Relaxed point defects in NNi4In2Pt2 (P4/mmm)

Each is one defect in a periodic cell, named by the atoms that it adds and removes. Nearby atoms may have rearranged, and its site needn't be the most stable one. Unless it was free, the lattice is the bulk crystal's, which may come from another functional.

One N vacancy (In16N7Ni32Pt16), relaxed in r2SCAN:
71
Lattice="-7.7726 -7.7726 0 0 7.7726 7.7834 -15.5452 15.5452 15.5668" pbc="T T T"
N -1.943 -1.943 0
Pt -9.716 -3.883 3.892
Pt -7.776 -1.943 3.892
Pt -5.829 -0.002 3.912
Pt -3.884 1.943 3.912
In -11.662 0.003 5.855
In -7.746 0.027 5.891
Ni -9.726 1.943 5.925
In -7.746 3.86 5.891
In -3.913 3.86 5.891
Ni -5.829 5.839 5.925
Ni -1.943 5.829 5.924
Ni -5.829 1.943 5.998
N -13.602 1.943 7.783
Ni -11.654 1.943 7.783
N -9.717 1.943 7.783
Ni -7.798 1.943 7.783
Ni -9.712 3.887 7.783
Ni -5.829 3.912 7.783
N -9.716 5.829 7.783
Ni -7.773 5.826 7.783
N -5.829 5.831 7.783
Ni -3.886 5.826 7.783
Ni -5.829 7.768 7.783
Ni -1.939 7.772 7.783
Ni -13.602 1.943 9.644
Ni -9.726 1.943 9.642
Ni -9.716 5.829 9.643
Ni -5.829 5.839 9.642
In -11.662 3.884 9.712
In -7.746 3.86 9.676
In -7.77 7.775 9.712
In -3.889 7.775 9.712
Pt -17.488 3.89 11.675
Pt -15.549 5.829 11.675
Pt -11.655 5.829 11.675
Pt -13.602 7.77 11.655
Pt -9.716 7.769 11.675
Pt -11.657 9.716 11.655
Pt -7.775 9.716 11.695
Pt -5.829 11.661 11.695
In -15.542 7.775 13.639
In -15.542 11.656 13.639
In -11.662 11.656 13.639
In -19.458 7.799 13.675
Ni -17.478 9.716 13.708
Ni -13.602 9.716 13.706
Ni -13.602 13.592 13.708
Ni -9.716 13.602 13.708
Ni -19.406 9.716 15.567
N -17.487 9.716 15.567
Ni -15.55 9.716 15.567
Ni -17.492 11.659 15.567
Ni -13.602 11.664 15.567
Ni -15.546 13.606 15.567
N -13.602 13.601 15.567
Ni -11.658 13.606 15.567
Ni -13.602 15.519 15.567
Ni -9.719 15.545 15.567
Ni -21.375 9.716 17.352
Ni -17.478 9.716 17.426
Ni -17.488 13.602 17.426
Ni -13.602 13.592 17.426
In -19.458 11.632 17.459
In -15.542 11.656 17.495
In -15.519 15.572 17.459
In -11.686 15.572 17.459
Pt -21.375 11.661 19.438
Pt -15.547 17.488 19.438
Pt -19.428 13.602 19.459
Pt -17.488 15.542 19.459
